Relaxed structures from a DFT study of interstitial O in a stack of amorphous SiO2 between TiN(001) electrodes with 1.7 more O per nm²

They can include metastable forms and reference structures, such as a clean host or a free molecule. Learned potentials proposed many of the starting structures, and made any amorphous part.

A periodic cell (N65O93Si44Ti65), relaxed in r2SCAN:
267
Lattice="10.79 0 0 0 10.79 0 -0.142 -1.2255 29.3194" pbc="T T T"
Ti 3.617 0.562 0.044
N 5.728 1.02 0.032
Ti 7.847 1.369 0.039
N 9.942 1.862 0.033
N 3.231 2.7 0.017
Ti 9.601 3.977 0.035
N 0.788 4.359 0.018
N 2.396 6.885 0.005
Ti 4.438 7.31 0.022
N 4.004 9.331 0
N 1.547 0.213 0.078
Ti 2.82 4.77 0.135
N 9.042 6.048 0.097
N 6.576 7.707 0.063
N 10.689 8.521 0.103
Ti 1.193 2.285 0.164
Ti 8.645 8.125 0.173
Ti 10.301 10.601 0.176
N 7.807 1.47 2.027
N 3.648 0.614 2.096
Ti 5.705 1.039 2.06
Ti 9.883 1.906 2.149
N 1.186 2.288 2.133
Ti 3.306 2.696 2.136
N 5.337 3.122 2.081
Ti 7.387 3.599 2.083
N 9.475 3.962 2.076
N 2.839 4.785 2.12
Ti 4.937 5.179 2.11
N 6.979 5.628 2.065
N 0.343 6.443 2.128
Ti 2.412 6.903 2.145
N 4.474 7.256 2.114
Ti 6.526 7.658 2.136
N 1.991 8.921 2.124
Ti 4.043 9.332 2.116
N 6.131 9.744 2.083
Ti 8.187 10.169 2.141
Ti 1.595 0.151 2.168
Ti 0.733 4.407 2.156
Ti 9.056 6.008 2.151
N 8.635 8.1 2.158
Ti 10.754 8.482 2.188
N 10.288 10.584 2.151
Ti 7.797 1.43 4.029
N 7.481 3.7 3.971
N 5.625 0.897 4.084
Ti 3.651 0.619 4.175
Ti 9.476 3.968 4.181
Ti 2.838 4.772 4.25
Ti 6.957 5.627 4.215
N 1.578 0.201 4.272
N 9.856 1.875 4.275
Ti 1.165 2.285 4.284
N 3.279 2.701 4.255
Ti 5.385 3.077 4.319
N 0.754 4.372 4.275
N 4.914 5.157 4.254
N 9.051 6.036 4.271
Ti 0.346 6.437 4.283
N 2.408 6.856 4.264
Ti 4.477 7.269 4.26
N 6.55 7.693 4.27
Ti 8.626 8.113 4.293
N 10.711 8.499 4.281
Ti 1.983 8.919 4.335
N 4.056 9.335 4.256
Ti 6.15 9.752 4.272
N 8.203 10.199 4.284
Ti 10.278 10.566 4.276
O 6.769 2.238 5.418
Ti 9.9 1.889 6.287
N 10.3 -0.218 6.431
Ti 1.589 0.197 6.395
N 3.674 0.637 6.442
N 1.147 2.284 6.369
Ti 3.186 2.679 6.374
N 9.425 3.918 6.437
Ti 0.67 4.359 6.396
N 2.796 4.782 6.409
Ti 4.925 5.228 6.397
Ti 9.021 5.968 6.386
N 0.317 6.422 6.444
Ti 2.403 6.858 6.379
N 4.468 7.276 6.41
Ti 6.54 7.665 6.387
N 8.627 8.077 6.409
Ti 10.708 8.481 6.388
N 2 8.924 6.425
Ti 4.085 9.377 6.392
N 6.147 9.78 6.422
Ti 8.216 10.161 6.429
Ti 5.704 1.041 6.466
N 6.974 5.579 6.45
N 5.166 3.214 6.591
Ti 7.445 3.563 6.605
N 8.073 1.382 6.922
Ti 1.208 2.279 8.413
N 3.168 2.737 8.425
Ti 2.799 4.787 8.424
Ti 4.45 7.28 8.449
Ti 8.616 8.051 8.411
Ti 2.014 8.938 8.444
N 1.59 0.193 8.495
N 5.706 1.05 8.53
Ti 5.207 3.167 8.474
N 0.676 4.301 8.456
N 2.424 6.856 8.489
N 6.536 7.67 8.456
N 10.708 8.47 8.547
N 4.05 9.39 8.504
Ti 10.291 10.417 8.47
N 7.366 3.572 8.605
N 4.846 5.22 8.569
N 9.024 6.018 8.575
Ti 0.358 6.435 8.639
Ti 6.146 9.731 8.587
N 8.244 10.093 8.562
Ti 3.66 0.686 8.744
Ti 7.776 1.36 8.674
Ti 6.883 5.665 8.802
Ti 9.405 4.114 8.95
N 9.812 1.759 9.168
O 0.651 6.053 10.478
O 6.317 9.63 10.46
O 3.672 1.429 10.598
O 1.177 2.069 10.57
Si 10.463 1.428 10.7
O 6.828 5.868 10.662
O 10.519 -0.244 10.753
O 9.325 4.152 10.832
O 2.659 4.088 10.904
O 4.174 8.026 10.945
O 1.765 8.752 10.983
Si 2.635 2.446 11.27
Si 1.541 5.203 11.492
Si 5.443 8.936 11.559
O 8.57 7.54 11.839
Si 0.691 9.69 11.775
Si 2.848 7.848 11.88
Si 7.179 6.663 11.994
O 9.912 2.011 12.102
O 2.469 6.328 12.211
Si 9.909 3.656 12.254
O 0.598 4.313 12.464
O 6.127 7.79 12.454
O 1.448 0.026 12.592
O 4.914 10.086 12.567
O 10.714 8.718 12.768
O 2.551 2.278 12.897
Si 9.378 7.947 13.186
O 7.302 5.719 13.308
O 3.034 8.536 13.339
O 9.127 3.956 13.64
Si 2.057 0.978 13.741
O 9.734 6.542 13.919
Si 4.081 9.668 13.88
Si 8.607 5.381 14.193
O 8.563 8.924 14.199
O 3.292 0.18 14.428
O 0.912 1.238 14.848
O 5.065 9.038 14.976
O 8.29 5.448 15.777
Si 8.739 9.249 15.79
O 10 -0.514 15.996
Si 0.428 0.559 16.255
O 7.247 9.702 16.351
O 9.224 7.875 16.486
Si 5.676 9.182 16.459
O 1.835 0.073 16.936
Si 9.101 6.32 16.888
O 10.516 5.569 17.115
O 4.55 -0.683 17.227
O 10.542 1.672 17.195
O 5.706 7.72 17.182
Si 3.027 -0.556 17.849
O 2.4 8.752 18.106
O 8.394 6.343 18.333
O 1.869 6.08 18.37
Si 0.507 5.204 18.495
Si 10.536 2.19 18.72
O 0.566 3.597 18.687
Si 5.596 7.306 18.749
O 6.057 5.755 18.965
Si 2.523 7.423 19.005
O 3.282 0.341 19.189
O 8.983 2.257 19.23
O 4.084 7.223 19.279
O 6.297 8.568 19.538
O 6.888 0.508 19.742
O 0.534 1.127 19.651
O 10.443 5.703 19.793
Si 8.927 6.25 19.86
O 6.632 3.158 19.955
Si 7.672 1.9 20.141
Si 6.452 4.764 20.197
O 1.836 7.724 20.446
O 8.948 7.703 20.501
Si 6.356 9.912 20.475
O 7.919 5.278 20.679
Si 3.468 0.26 20.808
O 10.132 -0.846 20.933
Si 0.498 0.286 21.037
O 2.441 5.185 20.953
O 4.838 -0.618 21.055
O 2.002 -0.283 21.327
O 5.274 5.007 21.274
Si 9.002 8.938 21.517
O 3.675 1.649 21.642
Si 2.002 6.642 21.632
O 7.508 9.582 21.589
O 8.174 1.686 21.68
Si 3.807 5.171 21.898
O 0.003 1.285 22.209
O 0.701 6.694 22.534
O 3.425 6.669 22.491
Si 9.338 1.652 22.816
O 3.612 3.996 22.953
O 9.487 8.411 22.969
Si 3.669 2.396 23.09
O 9.139 5.828 23.153
O 9.489 3.16 23.369
Si 10.197 7.025 23.43
O 7.082 4.095 23.687
O 5.133 2.152 23.804
O 2.307 2.053 23.919
Si 8.662 4.459 23.865
O 9.02 0.56 24.001
Si 6.111 3.155 24.619
O -0.053 7.195 24.945
O 1.753 9.215 25.027
O 3.863 0.125 25.069
Si 1.423 2.173 25.272
O 5.12 4.144 25.442
O 9.057 4.73 25.401
Si 9.68 0.213 25.47
O 0.293 1.034 25.459
O 0.665 3.576 25.486
O 6.265 6.585 25.521
O 4.115 8.233 25.485
O 7.13 2.415 25.637
Si 3.201 9.53 25.645
Si 0.548 8.423 25.823
O 10.092 9.491 25.9
Si 10.214 4.167 26.364
Si 5.784 5.261 26.386
Si 5.273 7.568 26.373
Si 3.735 0.922 26.525
O 2.488 1.964 26.492
O 8.591 0.62 26.625
Si 7.948 2.103 26.999
O 3.232 -0.559 27.199
O 4.989 1.589 27.204
O 9.391 2.959 27.172
O 4.632 6.196 27.191
O 1.238 7.97 27.205
O 6.883 4.623 27.325
O 5.987 8.597 27.327
O 0.001 5.229 27.38
N 7.371 2.147 28.639
Ti 1.732 7.718 29.042
Ti 5.093 1.865 29.114
Ti 6.837 4.502 29.229
Ti 0.198 5.248 29.241
Ti 6.048 8.526 29.226
N 4.754 3.943 29.312
N 8.109 8.94 29.316

A periodic cell (N65O93Si44Ti65), relaxed in r2SCAN:
267
Lattice="10.79 0 0 0 10.79 0 -0.142 -1.2255 29.3194" pbc="T T T"
Ti 3.617 0.562 0.033
N 5.712 1.021 0.021
Ti 7.808 1.372 0.028
N 9.923 1.863 -0.002
Ti 9.573 3.962 0.026
N 0.761 4.354 0.006
Ti 4.419 7.311 0.007
N 1.534 0.204 0.057
Ti 1.179 2.279 0.135
Ti 2.799 4.767 0.107
N 9.014 6.037 0.102
N 6.56 7.703 0.063
N 10.673 8.516 0.08
Ti 8.623 8.124 0.166
Ti 10.281 10.593 0.15
N 7.777 1.474 1.996
N 5.313 3.123 2.042
Ti 1.589 0.145 2.145
N 3.64 0.616 2.08
Ti 5.698 1.028 2.066
Ti 9.861 1.889 2.108
N 1.166 2.284 2.098
Ti 3.287 2.699 2.096
N 9.44 3.946 2.058
Ti 0.708 4.404 2.137
N 2.815 4.784 2.094
Ti 4.916 5.192 2.082
N 6.957 5.612 2.073
N 0.32 6.435 2.108
Ti 2.397 6.902 2.124
N 4.459 7.259 2.095
Ti 6.513 7.665 2.144
N 8.617 8.099 2.143
N 1.978 8.917 2.105
Ti 4.029 9.331 2.104
N 6.118 9.751 2.083
Ti 8.173 10.191 2.119
N 10.276 10.58 2.118
Ti 7.349 3.555 2.168
Ti 9.021 5.992 2.153
Ti 10.741 8.479 2.169
Ti 7.735 1.422 4.025
N 1.572 0.195 4.237
Ti 3.643 0.615 4.151
N 5.674 1.032 4.183
N 9.857 1.866 4.196
Ti 1.193 2.284 4.211
N 3.228 2.693 4.218
N 7.367 3.546 4.194
Ti 9.454 3.952 4.162
N 0.739 4.361 4.24
Ti 2.819 4.779 4.215
N 4.885 5.196 4.217
Ti 6.935 5.626 4.216
N 2.39 6.855 4.244
Ti 4.461 7.267 4.241
N 4.049 9.341 4.245
Ti 10.264 10.554 4.21
Ti 5.269 3.12 4.251
N 9.031 6.024 4.268
Ti 0.332 6.423 4.251
N 6.534 7.694 4.256
Ti 8.616 8.12 4.266
N 10.705 8.491 4.263
Ti 1.969 8.918 4.324
Ti 6.147 9.761 4.271
N 8.193 10.174 4.277
O 7.506 1.54 5.955
Ti 9.96 1.924 6.187
Ti 5.625 1.017 6.347
N 1.15 2.28 6.34
Ti 3.187 2.672 6.328
Ti 7.413 3.59 6.322
N 9.436 3.89 6.333
N 10.374 10.494 6.293
Ti 1.586 0.188 6.375
N 3.63 0.63 6.395
N 5.298 3.124 6.354
Ti 0.66 4.353 6.369
N 2.804 4.768 6.375
Ti 4.923 5.202 6.355
N 6.969 5.592 6.411
Ti 9.032 5.913 6.374
N 0.314 6.41 6.424
Ti 2.394 6.846 6.368
N 4.466 7.271 6.395
Ti 6.55 7.661 6.364
N 8.623 8.116 6.406
Ti 10.696 8.459 6.374
N 1.985 8.908 6.412
Ti 4.063 9.375 6.385
N 6.157 9.767 6.385
Ti 8.242 10.353 6.478
N 8.965 1.083 7.542
Ti 5.3 3.112 8.327
Ti 1.205 2.296 8.429
N 3.203 2.723 8.364
N 0.663 4.277 8.444
Ti 2.854 4.767 8.394
Ti 4.448 7.261 8.425
N 6.53 7.655 8.42
Ti 8.65 8.076 8.393
Ti 1.956 8.93 8.428
Ti 10.196 -0.153 8.473
N 1.577 0.21 8.486
N 5.742 1.058 8.459
N 7.412 3.494 8.545
N 4.873 5.186 8.505
N 2.417 6.837 8.476
N 10.688 8.492 8.479
N 4.038 9.393 8.467
Ti 6.163 9.762 8.538
N 9.033 5.996 8.554
Ti 0.345 6.332 8.64
Ti 3.656 0.679 8.72
Ti 6.921 5.634 8.727
N 8.184 9.988 8.658
Ti 7.806 1.42 8.88
Ti 9.348 4.013 9.164
N 9.732 1.885 9.564
O 6.275 9.681 10.428
O 0.672 5.997 10.477
O 3.743 1.43 10.56
O 1.253 2.032 10.621
O 6.88 5.856 10.602
O 10.539 -0.238 10.85
Si 10.546 1.43 10.929
O 2.702 4.07 10.901
O 4.193 8.033 10.926
O 9.309 4.178 11.031
O 1.769 8.727 10.99
Si 2.715 2.429 11.274
Si 1.593 5.187 11.502
Si 5.466 8.936 11.537
O 8.629 7.53 11.832
Si 0.728 9.668 11.82
Si 7.236 6.641 11.94
Si 2.881 7.843 11.869
O 2.526 6.319 12.187
O 10.1 2.038 12.355
Si 9.988 3.679 12.421
O 6.182 7.776 12.388
O 0.676 4.353 12.541
O 1.522 0.003 12.613
O 4.956 10.063 12.582
O -0.031 8.707 12.83
O 2.655 2.252 12.902
Si 9.396 7.955 13.199
O 7.343 5.688 13.254
O 3.067 8.52 13.333
Si 2.128 0.969 13.755
O 9.201 3.985 13.8
Si 4.119 9.641 13.888
O 9.73 6.566 13.965
Si 8.596 5.416 14.233
O 8.563 8.943 14.19
O 3.346 0.156 14.454
O 0.976 1.256 14.849
O 5.095 8.998 14.983
O 8.207 5.542 15.799
Si 8.752 9.28 15.778
O 10.017 -0.484 15.96
Si 0.453 0.576 16.24
O 7.261 9.727 16.349
O 9.245 7.921 16.499
Si 5.698 9.183 16.464
O 1.846 0.077 16.937
Si 9.065 6.372 16.905
O 10.453 5.567 17.117
O 4.563 -0.683 17.221
O 10.557 1.685 17.178
O 5.742 7.727 17.194
Si 3.039 -0.561 17.84
O 2.412 8.744 18.077
O 1.832 6.082 18.343
O 8.371 6.42 18.355
Si 0.469 5.209 18.486
Si 10.523 2.187 18.706
O 0.536 3.604 18.689
Si 5.595 7.292 18.75
O 6.053 5.737 18.952
Si 2.514 7.413 18.976
O 3.285 0.327 19.188
O 8.965 2.233 19.205
O 4.072 7.187 19.244
O 0.521 1.122 19.64
O 6.273 8.547 19.571
O 6.872 0.492 19.743
O 10.42 5.715 19.79
O 6.622 3.144 19.943
Si 8.906 6.265 19.874
Si 7.66 1.885 20.128
Si 6.44 4.75 20.187
O 1.834 7.73 20.418
Si 6.338 9.904 20.49
O 8.933 7.7 20.55
O 7.904 5.269 20.672
Si 3.456 0.257 20.808
O 10.114 -0.839 20.944
O 2.422 5.191 20.937
Si 0.486 0.291 21.031
O 4.823 -0.619 21.071
O 1.987 -0.283 21.322
O 5.255 4.991 21.258
Si 8.986 8.951 21.542
O 3.656 1.653 21.634
Si 1.993 6.655 21.61
O 7.491 9.59 21.608
O 8.169 1.686 21.666
Si 3.789 5.172 21.88
O -0.001 1.301 22.197
O 0.693 6.727 22.514
O 3.418 6.675 22.467
Si 9.331 1.658 22.804
O 3.585 4.003 22.941
O 9.475 8.428 22.995
Si 3.65 2.403 23.08
O 9.139 5.833 23.14
O 9.476 3.165 23.359
Si 10.191 7.034 23.423
O 7.07 4.106 23.672
O 5.118 2.166 23.789
O 2.292 2.059 23.914
Si 8.65 4.467 23.851
O 9.015 0.562 23.985
Si 6.097 3.166 24.604
O -0.052 7.191 24.937
O 1.745 9.222 25.014
O 3.851 0.137 25.06
Si 1.408 2.178 25.267
O 5.11 4.155 25.431
O 9.039 4.735 25.39
Si 9.667 0.215 25.458
O 0.279 1.037 25.454
O 0.648 3.579 25.48
O 6.256 6.592 25.514
O 4.109 8.243 25.469
O 7.114 2.426 25.622
Si 3.193 9.54 25.632
Si 0.54 8.428 25.806
O 10.083 9.493 25.889
Si 10.192 4.166 26.354
Si 5.772 5.269 26.379
Si 5.261 7.575 26.362
Si 3.722 0.93 26.521
O 2.473 1.971 26.487
O 8.569 0.621 26.603
Si 7.928 2.102 26.983
O 3.22 -0.556 27.188
O 4.978 1.595 27.195
O 9.37 2.958 27.161
O 4.618 6.205 27.18
O 1.232 7.968 27.185
O 6.867 4.635 27.326
O 5.973 8.601 27.32
O -0.027 5.227 27.375
N 7.35 2.151 28.624
Ti 1.714 7.717 29.012
Ti 5.08 1.863 29.115
Ti 6.821 4.494 29.227
Ti 0.176 5.251 29.233
Ti 6.036 8.528 29.215
N 3.072 1.471 29.306
N 4.74 3.946 29.298
N 2.236 5.661 29.307
N 3.849 8.104 29.31
N 8.087 8.938 29.299

A periodic cell (N65O93Si44Ti65), relaxed in r2SCAN:
267
Lattice="10.79 0 0 0 10.79 0 -0.142 -1.2255 29.3194" pbc="T T T"
N 9.924 1.857 0.044
N 3.232 2.69 0.014
Ti 9.572 3.923 0.023
N 0.784 4.341 -0.002
N 4.895 5.172 0.008
N 2.377 6.891 -0.001
Ti 4.426 7.324 0.024
N 3.997 9.335 0.022
N 8.235 10.185 0.025
N 1.545 0.213 0.09
Ti 3.619 0.566 0.074
N 5.735 1.038 0.09
Ti 7.804 1.393 0.091
Ti 1.205 2.268 0.145
Ti 2.814 4.766 0.11
N 9.01 6.068 0.069
N 6.565 7.713 0.07
N 10.677 8.519 0.111
Ti 8.623 8.141 0.16
Ti 10.283 10.613 0.195
N 3.656 0.617 2.13
Ti 5.723 1.048 2.144
N 7.796 1.472 2.121
N 1.186 2.27 2.104
Ti 3.308 2.69 2.127
N 5.327 3.12 2.093
N 9.448 3.937 2.051
Ti 0.736 4.413 2.101
N 2.837 4.783 2.095
Ti 4.921 5.179 2.092
N 6.955 5.603 2.062
Ti 9.036 6.004 2.086
N 0.327 6.439 2.134
Ti 2.401 6.897 2.144
N 4.461 7.26 2.114
Ti 6.509 7.664 2.149
N 8.613 8.121 2.132
N 1.984 8.92 2.136
Ti 4.03 9.337 2.141
N 6.123 9.761 2.124
Ti 1.592 0.139 2.187
Ti 9.887 1.879 2.155
Ti 7.355 3.538 2.219
Ti 10.742 8.48 2.201
Ti 8.185 10.208 2.173
N 10.285 10.577 2.174
N 8.862 6.16 4.035
Ti 9.471 3.913 4.051
N 0.919 4.261 4.092
Ti 3.668 0.616 4.217
N 3.263 2.692 4.248
Ti 2.841 4.786 4.212
N 4.9 5.198 4.245
Ti 6.955 5.626 4.207
N 1.588 0.201 4.284
N 5.718 1.042 4.263
Ti 7.788 1.44 4.285
N 9.882 1.891 4.292
Ti 1.185 2.284 4.309
Ti 5.32 3.13 4.304
N 7.42 3.551 4.28
Ti 0.272 6.366 4.324
N 2.361 6.842 4.281
Ti 4.48 7.27 4.27
N 6.534 7.698 4.269
Ti 8.613 8.113 4.296
N 10.709 8.468 4.298
N 4.058 9.338 4.275
Ti 6.14 9.755 4.276
N 8.204 10.167 4.281
Ti 10.279 10.586 4.272
Ti 1.979 8.902 4.358
O 10.119 5.053 5.413
Ti 9.876 1.863 6.332
N 10.292 -0.213 6.436
Ti 1.611 0.22 6.411
N 3.658 0.639 6.428
Ti 5.712 1.039 6.38
N 7.796 1.449 6.436
N 1.147 2.306 6.388
Ti 3.206 2.68 6.354
N 5.324 3.129 6.403
Ti 7.436 3.548 6.444
N 2.806 4.774 6.416
Ti 4.945 5.212 6.387
N 6.989 5.593 6.446
Ti 2.415 6.861 6.415
N 4.473 7.281 6.422
Ti 6.548 7.651 6.388
N 8.627 8.056 6.431
Ti 10.707 8.488 6.425
Ti 4.082 9.386 6.398
N 6.14 9.752 6.413
Ti 8.189 10.166 6.396
Ti 0.696 4.348 6.508
N 2.001 8.935 6.452
Ti 8.979 5.99 6.586
N 0.439 6.55 6.65
N 9.392 3.674 7.006
Ti 7.738 1.383 8.45
Ti 1.252 2.287 8.43
N 3.232 2.732 8.399
Ti 5.298 3.148 8.381
Ti 2.853 4.771 8.446
Ti 8.606 8.115 8.444
Ti 10.273 -0.321 8.472
N 1.595 0.211 8.498
N 5.736 1.058 8.517
N 0.825 4.313 8.489
N 4.877 5.211 8.532
N 2.463 6.87 8.546
Ti 4.468 7.292 8.461
N 6.534 7.683 8.463
Ti 2.017 8.972 8.473
N 4.067 9.412 8.502
N 8.219 10.164 8.493
N 7.295 3.549 8.631
N 8.983 6.039 8.595
N 10.703 8.514 8.589
Ti 6.144 9.769 8.58
Ti 3.711 0.703 8.728
Ti 0.418 6.479 8.718
Ti 6.856 5.659 8.832
Ti 9.252 4.035 8.933
N 9.777 1.748 9.161
O 0.63 6.039 10.531
O 6.351 9.616 10.45
O 3.657 1.408 10.586
O 1.163 2.068 10.565
O 10.517 -0.241 10.742
Si 10.436 1.436 10.699
O 6.788 5.863 10.679
O 2.667 4.073 10.904
O 9.316 4.11 10.874
O 4.199 8.025 10.926
O 1.787 8.759 10.96
Si 2.628 2.429 11.263
Si 1.55 5.18 11.517
Si 5.467 8.934 11.551
O 8.566 7.521 11.833
Si 0.695 9.685 11.753
Si 2.868 7.844 11.857
Si 7.175 6.65 12.008
O 9.934 1.984 12.133
O 2.497 6.321 12.188
Si 9.916 3.633 12.28
O 0.617 4.287 12.491
O 6.133 7.789 12.465
O 1.449 0.008 12.59
O 4.93 10.086 12.552
O 10.724 8.687 12.725
O 2.558 2.26 12.888
Si 9.388 7.932 13.171
O 7.309 5.7 13.314
O 3.053 8.528 13.317
Si 2.061 0.964 13.732
O 9.148 3.94 13.677
O 9.739 6.532 13.916
Si 4.095 9.663 13.864
Si 8.616 5.369 14.201
O 8.59 8.923 14.184
O 3.299 0.168 14.417
O 0.922 1.234 14.841
O 5.075 9.033 14.964
O 8.289 5.455 15.784
Si 8.753 9.248 15.776
O 10.012 -0.515 15.991
Si 0.439 0.559 16.247
O 7.259 9.701 16.332
Si 5.687 9.181 16.446
O 9.237 7.877 16.479
O 1.846 0.075 16.93
Si 9.106 6.324 16.889
O 10.517 5.566 17.115
O 4.562 -0.682 17.214
O 10.553 1.676 17.183
O 5.72 7.722 17.174
Si 3.04 -0.557 17.838
O 2.413 8.75 18.09
O 8.403 6.36 18.336
O 1.874 6.079 18.361
Si 0.512 5.202 18.493
Si 10.545 2.187 18.709
O 0.574 3.595 18.686
Si 5.606 7.305 18.74
O 6.068 5.753 18.954
Si 2.533 7.422 18.992
O 3.294 0.337 19.18
O 8.992 2.255 19.217
O 4.093 7.218 19.265
O 6.306 8.565 19.534
O 0.54 1.115 19.634
O 6.898 0.504 19.734
O 10.45 5.701 19.791
O 6.642 3.156 19.941
Si 8.936 6.252 19.861
Si 7.681 1.898 20.128
Si 6.46 4.762 20.186
O 1.846 7.729 20.432
O 8.961 7.701 20.511
Si 6.365 9.911 20.47
O 7.924 5.278 20.675
Si 3.477 0.259 20.799
O 10.14 -0.844 20.943
O 2.444 5.189 20.941
O 4.848 -0.617 21.05
Si 0.508 0.288 21.028
O 2.01 -0.283 21.319
O 5.277 4.998 21.26
Si 9.009 8.939 21.523
O 3.678 1.65 21.634
Si 2.011 6.649 21.619
O 7.515 9.582 21.587
O 8.184 1.69 21.667
Si 3.811 5.171 21.883
O 0.019 1.305 22.187
O 0.713 6.708 22.524
O 3.436 6.671 22.476
Si 9.351 1.654 22.799
O 3.607 3.999 22.941
O 9.491 8.41 22.977
Si 3.671 2.399 23.08
O 9.156 5.826 23.147
O 9.492 3.158 23.367
Si 10.21 7.026 23.428
O 7.086 4.106 23.671
O 5.136 2.163 23.792
O 2.317 2.053 23.919
Si 8.666 4.461 23.854
O 9.041 0.55 23.974
Si 6.112 3.168 24.603
O -0.034 7.186 24.942
O 1.768 9.21 25.036
O 3.868 0.136 25.086
Si 1.43 2.169 25.269
Si 9.691 0.204 25.446
O 0.305 1.024 25.447
O 5.124 4.166 25.424
O 9.052 4.727 25.395
O 0.663 3.568 25.479
O 6.28 6.606 25.547
O 4.134 8.246 25.495
O 7.124 2.419 25.617
Si 3.212 9.538 25.658
Si 0.557 8.419 25.822
O 10.1 9.483 25.882
Si 10.206 4.15 26.352
Si 5.777 5.273 26.384
Si 5.284 7.586 26.398
Si 3.736 0.928 26.545
O 2.487 1.97 26.5
O 8.596 0.612 26.588
Si 7.943 2.083 26.971
O 3.233 -0.557 27.214
O 4.99 1.589 27.224
O 9.384 2.945 27.16
O 4.628 6.207 27.196
O 1.233 7.971 27.213
O 6.861 4.62 27.329
O -0.004 5.216 27.367
O 5.977 8.615 27.365
N 7.366 2.127 28.608
Ti 1.728 7.723 29.046
Ti 5.11 1.845 29.145
Ti 6.821 4.502 29.226
Ti 0.19 5.266 29.211
Ti 6.041 8.542 29.272
